Relaxed structures: Fm-3m SrF2(111) on I4/mmm XeF2(110)

7 cells of SrF2(111) on 5 of XeF2(110), with [1-21] along [001]; the film is strained by +1.8% and −0.6% in the plane and −0.4% along its normal. The learned potential PET-MAD placed the film on the substrate, for up to three pairs of terminations. DFT then relaxed up to 6 Å on each side of the interface, with the rest of the substrate held and the rest of the film rigid, and the same atoms of each slab alone.

The interface (154 F, 42 Sr and 35 Xe atoms), relaxed in r2SCAN+rVV10:
231
Lattice="-5.4143 4.4807 0 -11.9776 -8.9615 0 0 0 53.76" pbc="T T F"
F -11.274 -5.772 7.378
Xe -12.835 -4.479 7.418
Xe -8.274 -4.479 7.418
F -14.396 -3.186 7.406
F -9.835 -3.186 7.406
F -5.274 -3.186 7.406
F -12.127 -1.292 7.378
F -7.566 -1.292 7.378
F -3.005 -1.292 7.378
Xe -9.127 0.002 7.418
Xe -4.565 0.002 7.418
Xe -0.004 0.002 7.418
F -6.127 1.295 7.406
F -1.566 1.295 7.406
F -3.858 3.189 7.378
Xe -10.129 -6.724 10.421
F -11.692 -5.426 10.401
F -13.977 -3.535 10.408
F -9.416 -3.535 10.408
F -4.854 -3.535 10.408
Xe -10.982 -2.243 10.421
Xe -6.421 -2.243 10.421
F -12.545 -0.945 10.401
F -7.984 -0.945 10.401
F -3.422 -0.945 10.401
F -5.708 0.946 10.408
F -1.146 0.946 10.408
Xe -7.274 2.237 10.421
Xe -2.713 2.237 10.421
F -4.276 3.535 10.401
F -11.273 -5.77 13.394
Xe -12.831 -4.481 13.394
Xe -8.269 -4.481 13.394
F -14.389 -3.191 13.394
F -9.828 -3.191 13.394
F -5.266 -3.191 13.394
F -12.125 -1.289 13.394
F -7.564 -1.29 13.394
F -3.003 -1.29 13.394
Xe -9.123 0 13.394
Xe -4.561 0 13.394
Xe 0 0 13.394
F -6.119 1.289 13.394
F -1.558 1.29 13.394
F -3.856 3.191 13.394
Xe -10.123 -6.721 16.302
F -11.682 -5.432 16.302
F -13.98 -3.53 16.302
F -9.418 -3.53 16.302
F -4.857 -3.53 16.302
Xe -10.976 -2.24 16.302
Xe -6.415 -2.24 16.302
F -12.535 -0.951 16.302
F -7.973 -0.951 16.302
F -3.412 -0.951 16.302
F -5.71 0.951 16.302
F -1.149 0.951 16.302
Xe -7.268 2.24 16.302
Xe -2.707 2.24 16.302
F -4.265 3.53 16.302
F -11.273 -5.77 19.21
Xe -12.831 -4.481 19.21
Xe -8.269 -4.481 19.21
F -14.389 -3.191 19.21
F -9.828 -3.191 19.21
F -5.266 -3.191 19.21
F -12.125 -1.289 19.21
F -7.564 -1.29 19.21
F -3.003 -1.29 19.21
Xe -9.123 0 19.21
Xe -4.561 0 19.21
Xe 0 0 19.21
F -6.119 1.289 19.21
F -1.558 1.29 19.21
F -3.856 3.191 19.21
F -4.86 -3.564 22.134
F -13.977 -3.528 22.142
F -9.426 -3.547 22.107
F -3.389 -0.976 22.062
Xe -7.266 2.214 22.138
F -4.257 3.512 22.083
Xe -10.112 -6.732 22.223
Xe -10.976 -2.271 22.192
Xe -6.403 -2.281 22.219
F -5.713 0.925 22.221
F -1.153 0.948 22.241
Xe -2.708 2.234 22.155
F -11.672 -5.455 22.307
F -12.531 -0.989 22.289
F -7.955 -0.992 22.314
F -3.143 -1.543 24.785
F -3.844 3.113 24.808
F -9.91 -3.305 24.926
F -5.419 -3.378 24.974
F -14.443 -3.261 24.984
Xe -4.511 -0.21 25.395
Xe -5.388 4.249 25.394
Xe -8.457 -4.51 25.591
Xe -12.906 -4.395 25.596
Xe -9.416 -0.171 25.592
F -1.518 0.855 26.134
F -11.348 -5.513 26.243
F -8.023 -1.491 26.237
F -5.839 1.119 26.155
F -12.39 -1.25 26.253
F -10.508 -2.824 28.107
F -9.152 -6.672 28.156
F -6.473 -3.434 28.157
F -13.259 -5.939 28.263
F -3.907 -0.225 28.277
F -7.962 0.461 28.266
F -5.266 3.65 28.277
Sr -10.958 -5.153 28.95
Sr -12.321 -1.323 28.943
Sr -8.306 -1.946 28.95
Sr -1.685 0.679 28.989
Sr -5.732 1.293 28.989
Sr -15.02 -4.466 29.073
Sr -4.324 -2.564 29.072
F -11.419 -7.445 29.824
F -8.732 -4.294 29.77
F -12.761 -3.628 29.81
F -6.137 -1.063 29.823
F -10.14 -0.46 29.81
F -3.496 2.146 29.835
F -7.518 2.8 29.834
F -10.956 -5.135 31.443
F -8.322 -1.952 31.442
F -12.347 -1.303 31.445
F -14.996 -4.487 31.491
F -4.3 -2.584 31.49
F -1.644 0.637 31.463
F -5.686 1.26 31.465
Sr -11.405 -7.468 32.298
Sr -8.743 -4.286 32.272
Sr -12.767 -3.635 32.291
Sr -6.115 -1.076 32.299
Sr -10.134 -0.454 32.291
Sr -3.462 2.118 32.298
Sr -7.481 2.771 32.297
F -9.18 -6.62 33.108
F -13.211 -5.98 33.108
F -6.531 -3.42 33.108
F -10.563 -2.78 33.108
F -3.882 -0.22 33.108
F -7.914 0.421 33.108
F -5.265 3.621 33.108
F -11.392 -7.483 34.779
F -8.743 -4.282 34.779
F -12.775 -3.642 34.779
F -6.095 -1.082 34.779
F -10.126 -0.442 34.779
F -3.446 2.119 34.779
F -7.477 2.759 34.779
Sr -9.173 -6.625 35.604
Sr -13.204 -5.984 35.604
Sr -6.524 -3.424 35.604
Sr -10.556 -2.784 35.604
Sr -3.875 -0.224 35.604
Sr -7.907 0.417 35.604
Sr -5.258 3.617 35.604
F -10.985 -5.127 36.429
F -15.016 -4.487 36.429
F -4.304 -2.567 36.429
F -8.336 -1.926 36.429
F -12.367 -1.286 36.429
F -1.656 0.634 36.429
F -5.687 1.274 36.429
F -9.165 -6.63 38.1
F -13.197 -5.989 38.1
F -6.517 -3.429 38.1
F -10.548 -2.789 38.1
F -3.868 -0.229 38.1
F -7.899 0.412 38.1
F -5.251 3.612 38.1
Sr -10.978 -5.131 38.925
Sr -15.009 -4.491 38.925
Sr -4.297 -2.571 38.925
Sr -8.329 -1.931 38.925
Sr -12.36 -1.29 38.925
Sr -1.649 0.63 38.925
Sr -5.68 1.27 38.925
F -11.407 -7.474 39.749
F -8.758 -4.274 39.749
F -12.789 -3.633 39.749
F -6.109 -1.073 39.749
F -10.141 -0.433 39.749
F -3.461 2.128 39.749
F -7.492 2.768 39.749
F -10.97 -5.136 41.42
F -15.001 -4.496 41.42
F -4.29 -2.575 41.42
F -8.321 -1.935 41.42
F -12.353 -1.295 41.42
F -1.641 0.625 41.42
F -5.673 1.265 41.42
Sr -11.402 -7.479 42.247
Sr -8.754 -4.278 42.247
Sr -12.785 -3.638 42.247
Sr -6.105 -1.078 42.247
Sr -10.136 -0.438 42.247
Sr -3.456 2.123 42.247
Sr -7.487 2.763 42.247
F -9.179 -6.62 43.077
F -13.21 -5.98 43.077
F -6.53 -3.42 43.077
F -10.562 -2.78 43.077
F -3.881 -0.219 43.077
F -7.913 0.421 43.077
F -5.264 3.621 43.077
F -11.381 -7.492 44.719
F -8.732 -4.291 44.719
F -12.764 -3.651 44.719
F -6.084 -1.091 44.719
F -10.115 -0.451 44.719
F -3.435 2.11 44.719
F -7.466 2.75 44.719
Sr -9.163 -6.634 45.548
Sr -13.195 -5.994 45.548
Sr -6.514 -3.434 45.548
Sr -10.546 -2.794 45.548
Sr -3.866 -0.233 45.548
Sr -7.897 0.407 45.548
Sr -5.248 3.607 45.548
F -10.968 -5.139 46.351
F -14.999 -4.499 46.351
F -4.287 -2.578 46.351
F -8.319 -1.938 46.351
F -12.351 -1.298 46.351
F -1.639 0.622 46.351
F -5.67 1.262 46.351

The strained slab of Fm-3m SrF2(111) alone (84 F and 42 Sr atoms), relaxed in r2SCAN+rVV10:
126
Lattice="-5.4143 4.4807 0 -11.9776 -8.9615 0 0 0 32" pbc="T T F"
F -9.175 -6.627 6.912
F -13.206 -5.987 6.912
F -6.526 -3.427 6.912
F -10.557 -2.787 6.912
F -3.877 -0.226 6.912
F -7.909 0.414 6.912
F -5.26 3.614 6.912
Sr -10.983 -5.134 7.715
Sr -15.014 -4.494 7.715
Sr -4.303 -2.574 7.715
Sr -8.334 -1.934 7.715
Sr -12.366 -1.294 7.715
Sr -1.654 0.627 7.715
Sr -5.686 1.267 7.715
F -11.411 -7.477 8.546
F -8.762 -4.277 8.546
F -12.794 -3.637 8.546
F -6.114 -1.076 8.546
F -10.145 -0.436 8.546
F -3.465 2.124 8.546
F -7.496 2.764 8.546
F -10.968 -5.146 10.185
F -14.999 -4.506 10.185
F -4.288 -2.586 10.185
F -8.319 -1.946 10.185
F -12.351 -1.306 10.185
F -1.639 0.615 10.185
F -5.67 1.255 10.185
Sr -11.399 -7.489 11.019
Sr -8.75 -4.288 11.019
Sr -12.781 -3.648 11.019
Sr -6.101 -1.088 11.019
Sr -10.133 -0.448 11.019
Sr -3.452 2.113 11.019
Sr -7.484 2.753 11.019
F -9.179 -6.63 11.845
F -13.21 -5.99 11.845
F -6.53 -3.43 11.845
F -10.562 -2.79 11.845
F -3.882 -0.229 11.845
F -7.913 0.411 11.845
F -5.264 3.611 11.845
F -11.391 -7.493 13.516
F -8.742 -4.292 13.516
F -12.774 -3.652 13.516
F -6.094 -1.092 13.516
F -10.125 -0.452 13.516
F -3.445 2.109 13.516
F -7.477 2.749 13.516
Sr -9.172 -6.634 14.341
Sr -13.203 -5.994 14.341
Sr -6.523 -3.434 14.341
Sr -10.555 -2.794 14.341
Sr -3.874 -0.233 14.341
Sr -7.906 0.407 14.341
Sr -5.257 3.607 14.341
F -10.984 -5.137 15.166
F -15.015 -4.497 15.166
F -4.304 -2.576 15.166
F -8.335 -1.936 15.166
F -12.367 -1.296 15.166
F -1.655 0.624 15.166
F -5.686 1.264 15.166
F -9.165 -6.639 16.837
F -13.196 -5.999 16.837
F -6.516 -3.439 16.837
F -10.547 -2.799 16.837
F -3.867 -0.238 16.837
F -7.899 0.402 16.837
F -5.25 3.602 16.837
Sr -10.977 -5.141 17.662
Sr -15.008 -4.501 17.662
Sr -4.296 -2.58 17.662
Sr -8.328 -1.94 17.662
Sr -12.359 -1.3 17.662
Sr -1.648 0.62 17.662
Sr -5.679 1.26 17.662
F -11.406 -7.484 18.487
F -8.757 -4.283 18.487
F -12.789 -3.643 18.487
F -6.108 -1.083 18.487
F -10.14 -0.443 18.487
F -3.46 2.118 18.487
F -7.491 2.758 18.487
F -10.969 -5.146 20.158
F -15.001 -4.506 20.158
F -4.289 -2.585 20.158
F -8.32 -1.945 20.158
F -12.352 -1.305 20.158
F -1.64 0.615 20.158
F -5.672 1.255 20.158
Sr -11.401 -7.489 20.985
Sr -8.753 -4.288 20.985
Sr -12.784 -3.648 20.985
Sr -6.104 -1.088 20.985
Sr -10.135 -0.447 20.985
Sr -3.455 2.113 20.985
Sr -7.487 2.753 20.985
F -9.178 -6.63 21.815
F -13.21 -5.99 21.815
F -6.529 -3.43 21.815
F -10.561 -2.789 21.815
F -3.881 -0.229 21.815
F -7.912 0.411 21.815
F -5.263 3.612 21.815
F -11.38 -7.502 23.456
F -8.731 -4.301 23.456
F -12.763 -3.661 23.456
F -6.083 -1.101 23.456
F -10.114 -0.461 23.456
F -3.434 2.1 23.456
F -7.466 2.74 23.456
Sr -9.162 -6.644 24.285
Sr -13.194 -6.004 24.285
Sr -6.514 -3.444 24.285
Sr -10.545 -2.804 24.285
Sr -3.865 -0.243 24.285
Sr -7.896 0.397 24.285
Sr -5.248 3.598 24.285
F -10.967 -5.149 25.088
F -14.998 -4.508 25.088
F -4.287 -2.588 25.088
F -8.318 -1.948 25.088
F -12.35 -1.308 25.088
F -1.638 0.612 25.088
F -5.67 1.253 25.088
